Relaxed structures: Fm-3m LaS(100) on I4/mcm Ba3TiS5(001)

4 cells of LaS(100) on 1 of Ba3TiS5(001), with [01-1] along [100]; the film is strained by +1.6% and +1.6% in the plane and −0.4% along its normal. The learned potential PET-MAD placed the film on the substrate, for up to three pairs of terminations. DFT then relaxed up to 6 Å on each side of the interface, with the rest of the substrate held and the rest of the film rigid, and the same atoms of each slab alone.

The interface (18 Ba, 16 La, 46 S and 6 Ti atoms), relaxed in r2SCAN+rVV10:
86
Lattice="8.4275 0 0 0 8.4275 0 0 0 46.08" pbc="T T F"
S 3.976 4.101 6.567
Ba 3.47 6.873 6.844
Ba 1.348 3.05 6.955
S 2.66 0.915 8.707
S 1.265 5.568 8.749
S 7.304 2.8 8.894
S 5.559 7.115 8.958
Ti 0.041 4.239 10.135
Ti 4.16 8.4 10.141
Ba 4.325 4.189 10.159
Ba 8.389 0.002 10.447
S 5.363 1.309 11.5
S 1.359 3.022 11.501
S 7.19 5.414 11.571
S 2.994 7.146 11.582
S 0 0 13.635
Ba 2.854 1.36 13.635
Ba 7.067 2.854 13.635
S 4.214 4.214 13.635
Ba 1.36 5.574 13.635
Ba 5.574 7.067 13.635
S 5.47 1.257 15.743
S 1.257 2.957 15.743
S 7.171 5.47 15.743
S 2.957 7.171 15.743
Ba 0 0 17.102
Ti 4.214 0 17.102
Ti 0 4.214 17.102
Ba 4.214 4.214 17.102
S 2.957 1.257 18.462
S 7.171 2.957 18.462
S 1.257 5.47 18.462
S 5.47 7.171 18.462
S 0 0 20.57
Ba 5.574 1.36 20.57
Ba 1.36 2.854 20.57
S 4.214 4.214 20.57
Ba 7.067 5.574 20.57
Ba 2.854 7.067 20.57
S 2.998 1.272 22.642
S 7.186 3.023 22.667
S 1.325 5.418 22.694
S 5.396 7.129 22.695
Ba 8.386 0 23.779
Ba 4.306 4.178 23.934
Ti 4.19 0.015 24.078
Ti 0.029 4.228 24.105
S 5.524 1.322 25.286
S 7.329 5.662 25.372
S 1.306 2.916 25.464
S 2.694 7.429 25.47
Ba 3.235 1.46 27.345
Ba 1.399 5.449 27.325
S 4.067 4.244 27.777
S 1.935 1.651 30.436
S 6.08 1.631 30.507
La 4.04 3.853 30.507
S 1.822 5.882 30.522
S 6.182 5.909 30.6
La 8.176 3.728 30.768
La 4.027 7.923 30.781
La 8.199 8.019 30.76
La 1.915 1.669 33.497
La 6.118 1.666 33.529
S 4.018 3.781 33.479
S 8.235 3.77 33.542
La 1.899 5.883 33.52
S 4.008 7.987 33.549
S 8.237 7.996 33.536
La 6.13 5.886 33.558
S 1.91 1.67 36.424
S 6.124 1.67 36.424
La 4.019 3.777 36.434
La 8.233 3.777 36.434
S 1.91 5.884 36.424
S 6.124 5.884 36.424
La 4.019 7.99 36.434
La 8.233 7.99 36.434
La 1.91 1.672 39.211
La 6.124 1.672 39.211
La 1.91 5.885 39.211
La 6.124 5.885 39.211
S 4.018 3.778 39.451
S 8.232 3.778 39.451
S 4.018 7.992 39.451
S 8.232 7.992 39.451

The strained slab of Fm-3m LaS(100) alone (16 La and 16 S atoms), relaxed in r2SCAN+rVV10:
32
Lattice="8.4275 0 0 0 8.4275 0 0 0 22.4" pbc="T T F"
S 1.932 1.672 6.722
S 6.146 1.672 6.722
S 1.932 5.885 6.722
S 6.146 5.885 6.722
La 4.039 3.779 6.979
La 8.252 3.779 6.979
La 4.039 7.992 6.979
La 8.252 7.992 6.979
La 1.933 1.67 9.748
La 6.147 1.67 9.748
La 1.933 5.884 9.748
La 6.147 5.884 9.748
S 4.04 3.777 9.759
S 8.254 3.777 9.759
S 4.04 7.991 9.759
S 8.254 7.991 9.759
S 1.932 1.669 12.648
S 6.146 1.669 12.648
S 1.932 5.883 12.648
S 6.146 5.883 12.648
La 4.041 3.776 12.658
La 8.255 3.776 12.658
La 4.041 7.989 12.658
La 8.255 7.989 12.658
La 1.932 1.671 15.435
La 6.146 1.671 15.435
La 1.932 5.884 15.435
La 6.146 5.884 15.435
S 4.04 3.777 15.675
S 8.254 3.777 15.675
S 4.04 7.99 15.675
S 8.254 7.99 15.675
